Relaxed structures: CdBi2S4

In CdBi2S4, every Bi atom was replaced by Sc, As, In or Sb. Each began in the structure of CdBi2S4, and the atoms and the lattice relaxed within its symmetry.

CdSc2S4 (R-3m), relaxed in rev-vdW-DF2 (VASP):
{"group": "R-3m", "cell": {"a": 3.754, "c": 36.124}, "sites": [["Cd", "3a", 0, 0, 0], ["S", "6c", 0, 0, 0.1249], ["S", "6c", 0, 0, 0.2883], ["Sc", "6c", 0, 0, 0.4251]]}

CdSc2S4 (R-3m), relaxed in r2SCAN+D3(BJ) (VASP):
{"group": "R-3m", "cell": {"a": 3.754, "c": 36.06}, "sites": [["Cd", "3a", 0, 0, 0], ["S", "6c", 0, 0, 0.1245], ["S", "6c", 0, 0, 0.2888], ["Sc", "6c", 0, 0, 0.4248]]}

CdAs2S4 (R-3m), relaxed in rev-vdW-DF2 (VASP):
{"group": "R-3m", "cell": {"a": 3.726, "c": 35.736}, "sites": [["As", "6c", 0, 0, 0.4253], ["Cd", "3a", 0, 0, 0], ["S", "6c", 0, 0, 0.1284], ["S", "6c", 0, 0, 0.2883]]}

CdAs2S4 (R-3m), relaxed in r2SCAN+D3(BJ) (VASP):
{"group": "R-3m", "cell": {"a": 3.693, "c": 35.977}, "sites": [["As", "6c", 0, 0, 0.4243], ["Cd", "3a", 0, 0, 0], ["S", "6c", 0, 0, 0.1266], ["S", "6c", 0, 0, 0.2887]]}

CdIn2S4 (R-3m), unstable to distortion according to a learned potential, relaxed in HSE06+D3 (VASP):
{"group": "R-3m", "cell": {"a": 3.804, "c": 36.639}, "sites": [["Cd", "3a", 0, 0, 0], ["In", "6c", 0, 0, 0.4249], ["S", "6c", 0, 0, 0.1242], ["S", "6c", 0, 0, 0.2901]]}

CdIn2S4 (R-3m), unstable to distortion according to a learned potential, relaxed in rev-vdW-DF2 (VASP):
{"group": "R-3m", "cell": {"a": 3.836, "c": 36.011}, "sites": [["Cd", "3a", 0, 0, 0], ["In", "6c", 0, 0, 0.4269], ["S", "6c", 0, 0, 0.1278], ["S", "6c", 0, 0, 0.2893]]}

CdIn2S4 (R-3m), unstable to distortion according to a learned potential, relaxed in r2SCAN+D3(BJ) (VASP):
{"group": "R-3m", "cell": {"a": 3.809, "c": 36.233}, "sites": [["Cd", "3a", 0, 0, 0], ["In", "6c", 0, 0, 0.4259], ["S", "6c", 0, 0, 0.126], ["S", "6c", 0, 0, 0.2897]]}

CdSb2S4 (R-3m), relaxed in rev-vdW-DF2 (VASP):
{"group": "R-3m", "cell": {"a": 3.928, "c": 36.451}, "sites": [["Cd", "3a", 0, 0, 0], ["S", "6c", 0, 0, 0.1302], ["S", "6c", 0, 0, 0.2919], ["Sb", "6c", 0, 0, 0.4247]]}

CdSb2S4 (R-3m), relaxed in r2SCAN+D3(BJ) (VASP):
{"group": "R-3m", "cell": {"a": 3.901, "c": 36.684}, "sites": [["Cd", "3a", 0, 0, 0], ["S", "6c", 0, 0, 0.1284], ["S", "6c", 0, 0, 0.2922], ["Sb", "6c", 0, 0, 0.4238]]}

CdIn2S4 (R-3m), held on the lattice of CdBi2S4, relaxed in HSE06+D3 (VASP):
{"group": "R-3m", "cell": {"a": 3.977, "c": 37.541}, "sites": [["Cd", "3a", 0, 0, 0], ["In", "6c", 0, 0, 0.4211], ["S", "6c", 0, 0, 0.1173], ["S", "6c", 0, 0, 0.2925]]}

CdIn2S4 (R-3m), held on the lattice of CdBi2S4, relaxed in rev-vdW-DF2 (VASP):
{"group": "R-3m", "cell": {"a": 4.004, "c": 36.904}, "sites": [["Cd", "3a", 0, 0, 0], ["In", "6c", 0, 0, 0.4233], ["S", "6c", 0, 0, 0.1214], ["S", "6c", 0, 0, 0.2915]]}

CdIn2S4 (R-3m), held on the lattice of CdBi2S4, relaxed in r2SCAN+D3(BJ) (VASP):
{"group": "R-3m", "cell": {"a": 3.982, "c": 37.153}, "sites": [["Cd", "3a", 0, 0, 0], ["In", "6c", 0, 0, 0.4221], ["S", "6c", 0, 0, 0.1191], ["S", "6c", 0, 0, 0.2921]]}
